Relaxed structures: Pnma SrCaGe(001) on C2/c Nb2O5(100)

2 cells of SrCaGe(001) on 3 of Nb2O5(100), with [010] along [010]; the film is strained by +2.8% and −1.1% in the plane and −0.2% along its normal. The learned potential PET-MAD placed the film on the substrate, for up to three pairs of terminations. DFT then relaxed up to 6 Å on each side of the interface, with the rest of the substrate held and the rest of the film rigid, and the same atoms of each slab alone.

The strained slab of Pnma SrCaGe(001) alone (20 Ca, 20 Ge and 20 Sr atoms), relaxed in r2SCAN+rVV10:
60
Lattice="4.868 0 0 0 16.6342 0 0 0 34.56" pbc="T T F"
Sr 0.009 3.518 6.608
Sr 0.008 11.838 6.606
Ge 2.441 1.729 7.425
Ca 2.434 7.04 7.408
Ge 2.439 10.049 7.425
Ca 2.432 15.351 7.41
Ca 0.006 0.875 8.887
Ca 0.005 9.196 8.889
Ge 0.002 6.063 9.032
Ge 0.001 14.378 9.034
Sr 2.443 3.757 9.811
Sr 2.44 12.075 9.813
Sr 2.44 7.897 11.093
Sr 2.443 16.215 11.093
Ge 0.006 1.957 11.757
Ge 0.006 10.274 11.757
Ca 0.008 5.117 12.069
Ca 0.008 13.434 12.069
Ca 2.441 2.647 13.404
Ca 2.441 10.964 13.404
Ge 2.442 5.81 13.717
Ge 2.442 14.128 13.717
Sr 0.008 8.215 14.355
Sr 0.008 16.532 14.355
Sr 0.01 4.054 15.664
Sr 0.01 12.371 15.664
Ge 2.445 1.65 16.305
Ge 2.445 9.967 16.305
Ca 2.442 6.808 16.616
Ca 2.442 15.125 16.616
Ca 0.009 0.96 17.955
Ca 0.009 9.277 17.955
Ge 0.008 6.113 18.264
Ge 0.008 14.43 18.264
Sr 2.442 3.709 18.909
Sr 2.442 12.026 18.909
Sr 2.44 7.869 20.213
Sr 2.44 16.186 20.213
Ge 0.006 1.957 20.856
Ge 0.006 10.274 20.856
Ca 0.008 5.117 21.168
Ca 0.008 13.434 21.168
Ca 2.441 2.647 22.502
Ca 2.441 10.964 22.502
Ge 2.442 5.81 22.816
Ge 2.442 14.128 22.816
Sr 0.008 8.183 23.471
Sr 0.008 16.5 23.471
Sr 0.01 4.02 24.756
Sr 0.01 12.337 24.756
Ge 2.442 1.717 25.54
Ge 2.442 10.034 25.54
Ca 2.443 6.903 25.683
Ca 2.443 15.22 25.683
Ge 0.006 6.049 27.14
Ge 0.006 14.366 27.14
Ca 0.008 0.738 27.161
Ca 0.008 9.055 27.161
Sr 2.443 4.253 27.954
Sr 2.443 12.57 27.954
